Relaxed structures: Im-3m Mo(100) on P21/m Nb2Se3(10-1)

10 cells of Mo(100) on 3 of Nb2Se3(10-1), with [013] along [101]; the film is strained by +4.0% and +0.1% in the plane and −1.2% along its normal. The learned potential PET-MAD placed the film on the substrate, for up to three pairs of terminations. DFT then relaxed up to 6 Å on each side of the interface, with the rest of the substrate held and the rest of the film rigid, and the same atoms of each slab alone.

The interface (Mo80Nb24Se36), relaxed in r2SCAN+rVV10:
140
Lattice="0 9.9641 0 -10.3585 0 0 0 0 35.84" pbc="T T F"
Se -7.769 6.445 6.928
Se -4.316 6.445 6.928
Se -0.863 6.445 6.928
Se -9.489 9.724 7.066
Se -6.037 9.724 7.066
Se -2.584 9.724 7.066
Se -9.49 3.458 7.427
Se -6.037 3.458 7.427
Se -2.584 3.458 7.427
Nb -7.763 1.621 7.896
Nb -4.31 1.621 7.896
Nb -0.857 1.621 7.896
Nb -7.767 8.319 8.64
Nb -4.314 8.319 8.64
Nb -0.861 8.319 8.64
Nb -9.496 5.904 8.771
Nb -6.044 5.904 8.771
Nb -2.591 5.904 8.771
Nb -9.493 2.658 9.941
Nb -6.04 2.658 9.941
Nb -2.587 2.658 9.941
Se -7.766 0.767 10.232
Se -4.313 0.767 10.232
Se -0.861 0.767 10.232
Se -9.493 7.795 10.44
Se -6.04 7.795 10.44
Se -2.587 7.795 10.44
Se -7.764 4.665 10.586
Se -4.311 4.665 10.586
Se -0.858 4.665 10.586
Se -2.608 2.551 12.846
Se -9.496 2.545 12.856
Se -6.027 2.545 12.851
Se -7.741 9.304 12.928
Se -4.318 9.341 12.948
Se -0.924 9.296 12.963
Se -9.51 6.383 13.333
Se -6.048 6.408 13.319
Se -2.623 6.428 13.392
Nb -0.908 4.529 13.52
Nb -7.773 4.527 13.551
Nb -4.33 4.521 13.616
Nb -7.598 1.255 14.583
Nb -4.329 1.298 14.596
Nb -0.933 1.276 14.573
Nb -9.473 8.789 14.675
Nb -6.007 8.761 14.736
Nb -2.65 8.845 14.786
Nb -9.478 5.528 15.782
Nb -2.704 5.492 15.793
Nb -6.186 5.586 15.774
Se -0.907 3.626 15.894
Se -7.753 3.579 15.96
Se -4.441 3.686 16.119
Se -9.416 0.756 16.271
Se -7.81 7.561 16.323
Se -0.867 7.436 16.354
Se -5.949 0.648 16.485
Se -2.551 0.835 16.509
Se -4.28 7.575 16.569
Mo -4.021 2.284 18.296
Mo -8.171 4.463 18.321
Mo -4.988 5.207 18.283
Mo -9.438 7.396 18.344
Mo -6.117 8.331 18.263
Mo -7.327 1.403 18.413
Mo -1.049 3.502 18.399
Mo -2.11 6.492 18.437
Mo -3.131 9.275 18.445
Mo -0.073 0.513 18.513
Mo -7.226 6.387 19.746
Mo -5.181 0.386 19.788
Mo -2.072 1.461 19.847
Mo -9.371 2.46 19.811
Mo -6.226 3.376 19.758
Mo -3.063 4.372 19.795
Mo -10.348 5.435 19.77
Mo -4.162 7.324 19.842
Mo -8.326 9.419 19.797
Mo -1.077 8.45 19.874
Mo -7.262 1.418 21.408
Mo -4.163 2.412 21.388
Mo -1.039 3.424 21.433
Mo -8.297 4.408 21.392
Mo -5.2 5.398 21.388
Mo -2.071 6.385 21.436
Mo -9.324 7.398 21.389
Mo -6.245 8.383 21.372
Mo -3.132 9.396 21.434
Mo -10.357 0.425 21.459
Mo -5.202 0.413 22.887
Mo -2.09 1.425 22.914
Mo -9.324 2.421 22.903
Mo -6.228 3.406 22.885
Mo -3.123 4.405 22.901
Mo 0 5.415 22.899
Mo -7.261 6.397 22.877
Mo -4.17 7.39 22.901
Mo -1.052 8.395 22.926
Mo -8.291 9.383 22.892
Mo -0.015 0.419 24.494
Mo -7.266 1.415 24.494
Mo -4.158 2.412 24.494
Mo -1.051 3.408 24.494
Mo -8.302 4.405 24.494
Mo -5.194 5.401 24.494
Mo -2.087 6.398 24.494
Mo -9.338 7.394 24.494
Mo -6.23 8.39 24.494
Mo -3.123 9.387 24.494
Mo -5.192 0.422 26.003
Mo -2.085 1.418 26.003
Mo -9.336 2.415 26.003
Mo -6.228 3.411 26.003
Mo -3.121 4.407 26.003
Mo -0.013 5.404 26.003
Mo -7.264 6.4 26.003
Mo -4.156 7.397 26.003
Mo -1.049 8.393 26.003
Mo -8.3 9.389 26.003
Mo -0.013 0.421 27.646
Mo -7.264 1.418 27.646
Mo -4.156 2.414 27.646
Mo -1.049 3.411 27.646
Mo -8.3 4.407 27.646
Mo -5.192 5.404 27.646
Mo -2.084 6.4 27.646
Mo -9.335 7.396 27.646
Mo -6.228 8.393 27.646
Mo -3.12 9.389 27.646
Mo -5.186 0.423 28.951
Mo -2.079 1.419 28.951
Mo -9.33 2.416 28.951
Mo -6.222 3.412 28.951
Mo -3.115 4.409 28.951
Mo -0.007 5.405 28.951
Mo -7.258 6.401 28.951
Mo -4.15 7.398 28.951
Mo -1.043 8.394 28.951
Mo -8.294 9.391 28.951

The strained slab of Im-3m Mo(100) alone (Mo80), relaxed in r2SCAN+rVV10:
80
Lattice="0 9.9641 0 -10.3585 0 0 0 0 24" pbc="T T F"
Mo -0.023 0.434 6.758
Mo -7.274 1.431 6.758
Mo -4.167 2.427 6.758
Mo -1.059 3.423 6.758
Mo -8.31 4.42 6.758
Mo -5.202 5.416 6.758
Mo -2.095 6.413 6.758
Mo -9.346 7.409 6.758
Mo -6.238 8.405 6.758
Mo -3.131 9.402 6.758
Mo -5.207 0.435 8.079
Mo -2.1 1.431 8.079
Mo -9.351 2.428 8.079
Mo -6.243 3.424 8.079
Mo -3.136 4.42 8.079
Mo -0.028 5.417 8.079
Mo -7.279 6.413 8.079
Mo -4.171 7.41 8.079
Mo -1.064 8.406 8.079
Mo -8.315 9.402 8.079
Mo -0.028 0.434 9.719
Mo -7.279 1.431 9.719
Mo -4.172 2.427 9.719
Mo -1.064 3.423 9.719
Mo -8.315 4.42 9.719
Mo -5.208 5.416 9.719
Mo -2.1 6.413 9.719
Mo -9.351 7.409 9.719
Mo -6.244 8.405 9.719
Mo -3.136 9.402 9.719
Mo -5.208 0.434 11.193
Mo -2.1 1.43 11.193
Mo -9.351 2.427 11.193
Mo -6.244 3.423 11.193
Mo -3.136 4.42 11.193
Mo -0.029 5.416 11.193
Mo -7.28 6.412 11.193
Mo -4.172 7.409 11.193
Mo -1.065 8.405 11.193
Mo -8.316 9.402 11.193
Mo -0.029 0.434 12.79
Mo -7.28 1.43 12.79
Mo -4.173 2.426 12.79
Mo -1.065 3.423 12.79
Mo -8.316 4.419 12.79
Mo -5.208 5.416 12.79
Mo -2.101 6.412 12.79
Mo -9.352 7.408 12.79
Mo -6.244 8.405 12.79
Mo -3.137 9.401 12.79
Mo -5.207 0.436 14.3
Mo -2.099 1.433 14.3
Mo -9.35 2.429 14.3
Mo -6.242 3.425 14.3
Mo -3.135 4.422 14.3
Mo -0.027 5.418 14.3
Mo -7.278 6.415 14.3
Mo -4.171 7.411 14.3
Mo -1.063 8.408 14.3
Mo -8.314 9.404 14.3
Mo -0.027 0.436 15.943
Mo -7.278 1.432 15.943
Mo -4.17 2.429 15.943
Mo -1.063 3.425 15.943
Mo -8.314 4.422 15.943
Mo -5.206 5.418 15.943
Mo -2.099 6.414 15.943
Mo -9.35 7.411 15.943
Mo -6.242 8.407 15.943
Mo -3.135 9.404 15.943
Mo -5.201 0.437 17.247
Mo -2.093 1.434 17.247
Mo -9.344 2.43 17.247
Mo -6.236 3.427 17.247
Mo -3.129 4.423 17.247
Mo -0.021 5.42 17.247
Mo -7.272 6.416 17.247
Mo -4.165 7.412 17.247
Mo -1.057 8.409 17.247
Mo -8.308 9.405 17.247
